Relaxed surfaces of Ti2SnN (P63/mmc)

Miller indices refer to the conventional cell with roughly a = 3.1 Å, c = 13.5 Å. A slab's termination, or an adsorbate's site, needn't be the most stable one. Unless it was free, the lattice is the bulk crystal's, which may come from another functional.

A (10-10) slab (8 N, 8 Sn and 16 Ti atoms), relaxed in r2SCAN:
32
Lattice="3.161 0 0 0 13.3956 0 0 0 26.5627" pbc="T T F"
Sn 1.581 3.349 7.312
Ti 0 1.168 8.541
Ti 0 5.53 8.541
N 1.581 0.054 9.227
N 1.581 6.644 9.227
Ti 0 7.668 10.146
Ti 0 12.426 10.146
Sn 0 3.349 10.216
Sn 1.581 10.047 10.565
Ti 1.581 1.113 11.117
Ti 1.581 5.585 11.117
N 0 0.017 11.971
N 0 6.681 11.971
Ti 1.581 7.784 12.804
Ti 1.581 12.309 12.804
Sn 1.581 3.349 13.033
Sn 0 10.047 13.53
Ti 0 1.086 13.759
Ti 0 5.612 13.759
N 1.581 6.715 14.592
N 1.581 13.379 14.592
Ti 0 7.811 15.445
Ti 0 12.283 15.445
Sn 0 3.349 15.998
Sn 1.581 10.047 16.347
Ti 1.581 0.97 16.416
Ti 1.581 5.728 16.416
N 0 6.752 17.336
N 0 13.342 17.336
Ti 1.581 7.866 18.022
Ti 1.581 12.228 18.022
Sn 0 10.047 19.251

A (10-11) slab (8 N, 8 Sn and 16 Ti atoms), relaxed in r2SCAN with the first 13 atoms held:
32
Lattice="3.161 0 0 1.5805 13.6725 0 0 0 26.3078" pbc="T T F"
N 3.161 5.466 11.135
Sn 1.581 2.002 11.359
Ti 1.581 13.233 11.791
Ti 1.581 6.305 12.238
N 3.161 12.028 12.476
Ti 3.161 4.078 12.714
Ti 1.581 10.823 13.161
Sn 3.161 8.382 13.594
N 1.581 4.918 13.817
Sn 3.161 1.454 14.041
Ti 3.161 12.685 14.473
Ti 3.161 5.757 14.92
N 1.581 11.48 15.158
Ti 3.161 5.002 7.728
Sn 3.161 2.33 8.187
N 1.581 5.978 8.497
Ti 1.581 0.103 9.35
Ti 3.161 6.806 9.622
N 1.581 12.547 9.766
Ti 1.581 4.486 10.069
Ti 3.161 11.383 10.509
Sn 1.581 8.981 10.636
Ti 1.581 3.506 15.448
Ti 3.161 10.247 15.777
Sn 1.581 7.819 16.274
N 3.161 4.364 16.514
Sn 1.581 0.931 16.936
Ti 1.581 12.132 17.109
Ti 1.581 5.306 17.427
N 3.161 10.947 17.821
Ti 1.581 9.708 18.277
Sn 3.161 7.276 19.061

A (10-12) slab (10 N, 10 Sn and 20 Ti atoms), relaxed in r2SCAN:
40
Lattice="3.161 0 0 0 14.4713 0 0 0 27.315" pbc="T T F"
Sn 0 1.466 7.694
Ti 0 4.184 7.688
Ti 1.581 13.534 8.49
N 1.581 4.986 8.624
Sn 0 8.527 8.747
N 0 12.249 8.719
Ti 1.581 10.96 9.196
Ti 0 5.683 9.819
Ti 1.581 3.302 9.947
Sn 1.581 0.645 10.706
Ti 0 12.639 10.857
N 0 4.057 11.158
N 1.581 11.284 11.228
Sn 1.581 7.57 11.367
Ti 0 9.952 11.623
Ti 0 2.402 12.435
Ti 1.581 4.735 12.376
Ti 1.581 11.692 13.271
Sn 0 14.112 13.322
N 1.581 3.093 13.658
N 0 10.328 13.658
Sn 0 6.545 13.993
Ti 1.581 8.965 14.044
Ti 1.581 1.45 14.939
Ti 0 3.784 14.88
Ti 0 10.705 15.692
Sn 1.581 13.087 15.948
N 1.581 9.373 16.087
N 0 2.129 16.157
Ti 0 8.018 16.458
Sn 1.581 5.541 16.609
Ti 1.581 2.883 17.368
Ti 0 0.502 17.496
Ti 1.581 9.697 18.119
N 0 8.407 18.596
Sn 0 12.13 18.568
N 1.581 1.2 18.691
Ti 1.581 7.123 18.825
Ti 0 2.001 19.627
Sn 0 4.72 19.621

A (20-21) slab (16 N, 16 Sn and 32 Ti atoms), relaxed in r2SCAN with the first 28 atoms held:
64
Lattice="3.161 0 0 1.5805 26.9308 0 0 0 27.4016" pbc="T T F"
Ti 1.581 18.488 11.435
Sn 1.581 2.682 11.655
N 3.161 12.77 11.768
Sn 1.581 22.857 11.882
Ti 1.581 7.052 12.101
Ti 3.161 0.296 12.328
N 3.161 19.433 12.449
Ti 1.581 11.639 12.57
Ti 3.161 4.883 12.797
Sn 1.581 16.008 13.016
N 3.161 26.096 13.13
Sn 3.161 9.253 13.243
Ti 1.581 20.378 13.463
Ti 3.161 13.622 13.69
N 1.581 5.828 13.811
Ti 1.581 24.965 13.931
Ti 3.161 18.209 14.158
Sn 3.161 2.404 14.378
N 1.581 12.491 14.491
Sn 3.161 22.579 14.605
Ti 3.161 6.773 14.824
Ti 1.581 0.018 15.051
N 1.581 19.155 15.172
Ti 3.161 11.361 15.293
Ti 1.581 4.605 15.52
Sn 3.161 15.73 15.74
N 1.581 25.818 15.853
Sn 1.581 8.974 15.967
Sn 1.581 16.616 7.466
Ti 3.161 5.295 7.777
N 1.581 6.351 8.436
Sn 3.161 2.676 8.489
Ti 3.161 14.266 8.472
Ti 3.161 18.721 8.921
N 1.581 13.084 9.038
Ti 3.161 7.282 9.482
N 1.581 19.777 9.72
Ti 1.581 0.56 9.864
Ti 3.161 11.982 9.87
Ti 1.581 5.014 10.139
Sn 1.581 9.578 10.222
Sn 3.161 16.316 10.293
N 1.581 26.295 10.403
Ti 3.161 20.658 10.783
Ti 1.581 13.949 11.024
N 3.161 6.081 11.131
Ti 3.161 25.22 11.262
Ti 3.161 20.142 16.135
Ti 1.581 13.342 16.379
N 3.161 5.545 16.531
Ti 3.161 24.652 16.59
Ti 1.581 17.95 16.831
N 3.161 12.26 17.238
Sn 1.581 2.181 17.299
Ti 1.581 6.568 17.348
Sn 1.581 22.299 17.325
Ti 1.581 26.666 17.724
Ti 1.581 11.057 17.797
N 3.161 18.848 17.872
N 3.161 25.557 18.553
Ti 1.581 19.901 18.674
Sn 3.161 8.691 18.79
Ti 1.581 24.369 19.13
Sn 3.161 22.009 20.139
